Relaxed structures: Fddd TiGe2(001) on Fm-3m CaSe(100)

5 cells of TiGe2(001) on 6 of CaSe(100), with [010] along [011]; the film is strained by +0.2% and −2.5% in the plane and +0.7% along its normal. The learned potential PET-MAD placed the film on the substrate, for up to three pairs of terminations. DFT then relaxed up to 6 Å on each side of the interface, with the rest of the substrate held and the rest of the film rigid, and the same atoms of each slab alone.

The strained slab of Fddd TiGe2(001) alone (60 Ge and 30 Ti atoms), relaxed in r2SCAN+rVV10:
90
Lattice="-8.3727 0 0 -4.1864 -12.5591 0 0 0 25.6" pbc="T T F"
Ge -4.625 -7.079 6.893
Ge -7.985 -5.392 6.869
Ge -4.983 -11.472 7.349
Ge -11.27 -8.799 7.31
Ge -1.367 -3.71 7.296
Ge -7.577 -0.931 7.325
Ge -8.396 -7.851 7.446
Ge -4.17 -4.623 7.411
Ge -7.768 -11.319 7.515
Ge -4.726 -1.313 7.48
Ti -10.46 -11.262 7.609
Ti -6.118 -8.997 7.598
Ti -2.104 -6.253 7.645
Ti -6.453 -3.489 7.568
Ti -2.025 -1.228 7.641
Ti -4.143 -7.559 9.646
Ge -6.851 -7.542 9.617
Ti -8.42 -4.959 9.631
Ge -5.701 -4.965 9.592
Ge -6.963 -12.479 9.706
Ge -5.497 -10.103 9.737
Ge -11.129 -9.976 9.686
Ge -9.767 -7.547 9.716
Ge -2.799 -4.975 9.726
Ge -1.407 -2.548 9.706
Ge -7.047 -2.418 9.727
Ge -5.569 -0.066 9.653
Ti -4.183 -12.531 9.777
Ti -8.337 -10.047 9.752
Ti -4.198 -2.466 9.769
Ge -11.827 -11.29 11.928
Ge -9.058 -11.287 11.899
Ti -6.256 -11.279 11.935
Ti -10.433 -8.767 11.922
Ge -7.655 -8.762 11.891
Ge -4.853 -8.757 11.898
Ti -6.272 -6.257 11.857
Ge -3.491 -6.277 11.89
Ge -9.056 -6.245 11.883
Ge -7.689 -3.764 11.888
Ge -4.894 -3.764 11.889
Ti -2.111 -3.749 11.925
Ti -6.283 -1.235 11.922
Ge -3.492 -1.237 11.919
Ge -0.709 -1.227 11.932
Ge -11.134 -12.537 14.103
Ti -8.364 -12.538 14.092
Ge -5.596 -12.541 14.102
Ge -9.782 -10.029 14.102
Ge -6.948 -10.026 14.103
Ti -4.178 -10.026 14.092
Ti -8.364 -7.514 14.092
Ge -5.596 -7.517 14.102
Ge -2.762 -7.514 14.103
Ge -9.782 -5.005 14.102
Ge -6.948 -5.002 14.103
Ti -4.178 -5.003 14.092
Ti -8.364 -2.491 14.092
Ge -5.596 -2.494 14.102
Ge -2.762 -2.49 14.103
Ti -10.463 -11.279 16.293
Ge -7.704 -11.303 16.262
Ge -4.847 -11.258 16.26
Ti -6.277 -8.767 16.293
Ge -3.518 -8.791 16.262
Ge -9.033 -8.746 16.26
Ge -7.704 -6.279 16.262
Ti -2.091 -6.255 16.293
Ge -4.847 -6.234 16.26
Ge -3.517 -3.767 16.262
Ge -9.033 -3.722 16.26
Ti -6.277 -3.744 16.293
Ge -7.704 -1.255 16.262
Ge -4.847 -1.211 16.26
Ti -2.091 -1.232 16.293
Ti -4.18 -12.535 18.346
Ti -8.367 -10.023 18.346
Ti -4.18 -7.511 18.346
Ti -8.367 -4.999 18.346
Ti -4.18 -2.487 18.346
Ge -7.039 -12.434 18.509
Ge -5.525 -10.128 18.501
Ge -11.226 -9.922 18.509
Ge -9.711 -7.616 18.501
Ge -7.039 -7.41 18.509
Ge -5.525 -5.104 18.501
Ge -2.853 -4.899 18.509
Ge -1.339 -2.592 18.501
Ge -7.039 -2.387 18.509
Ge -5.525 -0.081 18.501
